Relaxed crystal structures

KBr (Fm-3m), relaxed in PBE:
{"group": "Fm-3m", "cell": {"a": 6.705}, "sites": [["K", "4a", 0, 0, 0], ["Br", "4b", 0.5, 0.5, 0.5]]}

K2PtBr4 (P4/mmm), relaxed in PBE:
{"group": "P4/mmm", "cell": {"a": 7.504, "c": 4.476}, "sites": [["Pt", "1a", 0, 0, 0], ["K", "2e", 0, 0.5, 0.5], ["Br", "4j", 0.2324, 0.2324, 0]]}

K2IBr (R-3m), relaxed in PBE:
{"group": "R-3m", "cell": {"a": 4.903, "c": 24.115}, "sites": [["Br", "3a", 0, 0, 0], ["I", "3b", 0, 0, 0.5], ["K", "6c", 0, 0, 0.2556]]}

RbKIBr (R3m), relaxed in PBE:
{"group": "R3m", "cell": {"a": 5.008, "c": 24.688}, "sites": [["Br", "3a", 0, 0, 0], ["K", "3a", 0, 0, 0.2588], ["I", "3a", 0, 0, 0.5073], ["Rb", "3a", 0, 0, 0.748]]}

CsKIBr (Pmmn), relaxed in PBE:
{"group": "Pmmn", "origin": 1, "cell": {"a": 6.439, "b": 7.216, "c": 10.161}, "sites": [["K", "2a", 0, 0, 0.9159], ["I", "2b", 0, 0.5, 0.9436], ["Cs", "2b", 0, 0.5, 0.5667], ["Br", "2a", 0, 0, 0.594]]}

KBr (P63/mmc), relaxed in PBE:
{"group": "P6_3/mmc", "cell": {"a": 5.676, "c": 6.641}, "sites": [["K", "2c", "1/3", "2/3", 0.25], ["Br", "2d", "1/3", "2/3", 0.75]]}

CsKIBr (C2/m), relaxed in PBE:
{"group": "I2/m", "cell": {"a": 10.199, "b": 6.416, "c": 14.429, "beta": 90.29}, "sites": [["K", "4i", 0.1613, 0, 0.1185], ["Br", "4i", 0.84, 0, 0.1156], ["I", "4i", 0.1916, 0, 0.3664], ["Cs", "4i", 0.8166, 0, 0.3697]]}

CsKIBr (Pmma), relaxed in PBE:
{"group": "Pmma", "cell": {"a": 7.207, "b": 5.874, "c": 11.174}, "sites": [["K", "2e", 0.25, 0, 0.6677], ["Br", "2f", 0.25, 0.5, 0.8236], ["Cs", "2f", 0.25, 0.5, 0.1496], ["I", "2e", 0.25, 0, 0.3543]]}

RbKIBr (Pmmn), relaxed in PBE:
{"group": "Pmmn", "origin": 1, "cell": {"a": 6.1, "b": 7.034, "c": 10.26}, "sites": [["K", "2a", 0, 0, 0.9051], ["I", "2b", 0, 0.5, 0.9241], ["Rb", "2b", 0, 0.5, 0.5687], ["Br", "2a", 0, 0, 0.5848]]}

CsKIBr (P3m1), relaxed in PBE:
{"group": "P3m1", "cell": {"a": 6.11, "c": 7.653}, "sites": [["K", "1b", "1/3", "2/3", 0], ["Br", "1b", "1/3", "2/3", 0.4297], ["Cs", "1c", "2/3", "1/3", 0.465], ["I", "1c", "2/3", "1/3", 0.9617]]}

Rb4K5Br9 (I4/mmm), relaxed in PBE:
{"group": "I4/mmm", "cell": {"a": 18.329, "c": 6.763}, "sites": [["K", "2a", 0, 0, 0], ["Br", "2b", 0, 0, 0.5], ["Br", "8i", 0.1847, 0, 0], ["K", "8j", 0.3204, 0.5, 0], ["Rb", "8h", 0.1855, 0.1855, 0], ["Br", "8h", 0.3188, 0.3188, 0]]}
